Relaxed surfaces of LaYSn6 (Fm-3m)

Miller indices refer to the conventional cell with roughly a = 9.5 Å. A slab's termination, or an adsorbate's site, needn't be the most stable one. Unless it was free, the lattice is the bulk crystal's, which may come from another functional.

A (111) slab (2 La, 12 Sn and 2 Y atoms), relaxed in RPBE with the first 8 atoms held:
16
Lattice="6.8168 0 0 -3.4084 5.9035 0 0 0 23.9888" pbc="T T F"
La 0 0 10.603
Sn 3.408 0 10.603
Sn -1.704 2.952 10.603
Sn 1.704 2.952 10.603
Sn 0 1.968 13.386
Y 3.408 1.968 13.386
Sn -1.704 4.92 13.386
Sn 1.704 4.92 13.386
Sn 1.809 1.044 7.755
Sn 5.008 1.044 7.755
Sn 3.408 3.815 7.755
Y 0 3.936 8.118
La 0 3.936 16.028
Sn 1.767 1.02 16.191
Sn 5.05 1.02 16.191
Sn 3.408 3.863 16.191

A (111) slab (2 La, 12 Sn and 2 Y atoms), relaxed in RPBE with the first 8 atoms held:
16
Lattice="6.8168 0 0 -3.4084 5.9035 0 0 0 23.9888" pbc="T T F"
Sn 1.809 1.044 6.505
Sn 5.008 1.044 6.505
Sn 3.408 3.815 6.505
Y 0 3.936 6.868
La 0 0 9.353
Sn 3.408 0 9.353
Sn -1.704 2.952 9.353
Sn 1.704 2.952 9.353
Y 3.408 1.968 11.927
Sn 0 1.885 12.193
Sn -1.776 4.961 12.193
Sn 1.776 4.961 12.193
La 0 3.936 14.758
Sn 1.812 1.046 14.907
Sn 5.004 1.046 14.907
Sn 3.408 3.811 14.907

A (111) slab with H added as an adsorbate (1 H, 2 La, 12 Sn and 2 Y atoms), relaxed in RPBE with the first 8 atoms held:
17
Lattice="6.8168 0 0 -3.4084 5.9035 0 0 0 23.9888" pbc="T T F"
Sn 1.767 1.02 6.548
Sn 5.05 1.02 6.548
Sn 3.408 3.863 6.548
La 0 3.936 6.711
Sn 0 1.968 9.353
Y 3.408 1.968 9.353
Sn -1.704 4.92 9.353
Sn 1.704 4.92 9.353
Sn 3.417 0.036 12.074
La 6.802 0.009 12.079
Sn 1.821 2.894 12.093
Sn 5.037 2.893 12.146
Y 0.142 3.96 14.596
Sn 1.899 1.074 14.782
Sn 3.556 3.731 14.922
Sn 5.07 0.862 15.085
H 1.006 5.138 16.201

A (111) slab with H added as an adsorbate (1 H, 2 La, 12 Sn and 2 Y atoms), relaxed in RPBE with the first 8 atoms held:
17
Lattice="6.8168 0 0 -3.4084 5.9035 0 0 0 23.9888" pbc="T T F"
Sn 1.767 1.02 6.548
Sn 5.05 1.02 6.548
Sn 3.408 3.863 6.548
La 0 3.936 6.711
Sn 0 1.968 9.353
Y 3.408 1.968 9.353
Sn -1.704 4.92 9.353
Sn 1.704 4.92 9.353
Sn 3.435 0.012 11.998
Sn 5.116 2.923 11.998
Sn 1.893 2.842 12.09
La 6.813 0.002 12.168
Y 0.106 3.874 14.428
Sn 2.063 0.985 14.858
Sn 3.587 3.625 14.858
Sn 5.237 0.912 15.201
H 5.317 0.866 16.98

A (111) slab with H added as an adsorbate (1 H, 2 La, 12 Sn and 2 Y atoms), relaxed in RPBE with the first 8 atoms held:
17
Lattice="6.8168 0 0 -3.4084 5.9035 0 0 0 23.9888" pbc="T T F"
Sn 1.767 1.02 6.548
Sn 5.05 1.02 6.548
Sn 3.408 3.863 6.548
La 0 3.936 6.711
Sn 0 1.968 9.353
Y 3.408 1.968 9.353
Sn -1.704 4.92 9.353
Sn 1.704 4.92 9.353
Sn 1.686 2.885 11.957
Sn 3.386 0.182 12.054
Sn 5.063 2.952 12.084
La 3.339 5.834 12.18
H 2.453 4.49 14.134
Y 0.208 4.129 14.454
Sn 1.86 1.18 14.858
Sn 4.932 1.416 14.901
Sn 3.294 3.907 15.816

A (111) slab (2 La, 12 Sn and 2 Y atoms), relaxed in RPBE with the first 8 atoms held:
16
Lattice="6.8168 0 0 -3.4084 5.9035 0 0 0 23.9888" pbc="T T F"
Sn 1.767 1.02 6.548
Sn 5.05 1.02 6.548
Sn 3.408 3.863 6.548
La 0 3.936 6.711
Sn 0 1.968 9.353
Y 3.408 1.968 9.353
Sn -1.704 4.92 9.353
Sn 1.704 4.92 9.353
La -0.001 0.001 12.07
Sn 3.408 0.08 12.094
Sn 1.777 2.911 12.094
Sn 5.038 2.91 12.095
Y -0.001 3.929 14.508
Sn 4.983 1.049 14.916
Sn 1.832 1.05 14.916
Sn 3.406 3.785 14.912

A (111) slab with CO added as an adsorbate (1 C, 2 La, 1 O, 12 Sn and 2 Y atoms), relaxed in RPBE with the first 8 atoms held:
18
Lattice="6.8168 0 0 -3.4084 5.9035 0 0 0 23.9888" pbc="T T F"
Sn 1.767 1.02 6.548
Sn 5.05 1.02 6.548
Sn 3.408 3.863 6.548
La 0 3.936 6.711
Sn 0 1.968 9.353
Y 3.408 1.968 9.353
Sn -1.704 4.92 9.353
Sn 1.704 4.92 9.353
La 0 0.001 12.073
Sn 3.408 0.099 12.106
Sn 1.789 2.904 12.107
Sn 5.027 2.903 12.107
Y -0.002 3.937 14.557
Sn 1.832 1.06 14.905
Sn 4.983 1.059 14.903
Sn 3.407 3.789 14.904
C -0.003 3.936 17.028
O -0.003 3.936 18.18

A (111) slab with CO added as an adsorbate (1 C, 2 La, 1 O, 12 Sn and 2 Y atoms), relaxed in RPBE with the first 8 atoms held:
18
Lattice="6.8168 0 0 -3.4084 5.9035 0 0 0 23.9888" pbc="T T F"
Sn 1.809 1.044 6.505
Sn 5.008 1.044 6.505
Sn 3.408 3.815 6.505
Y 0 3.936 6.868
La 0 0 9.353
Sn 3.408 0 9.353
Sn -1.704 2.952 9.353
Sn 1.704 2.952 9.353
Y 3.414 1.965 11.905
Sn 0.019 1.858 12.204
Sn -1.765 4.957 12.186
Sn 1.811 4.961 12.202
La 0.088 3.891 14.819
Sn 1.841 0.991 14.855
Sn 5.054 1.022 14.871
Sn 3.475 3.822 14.851
C 1.103 3.322 17.275
O 1.513 3.092 18.327
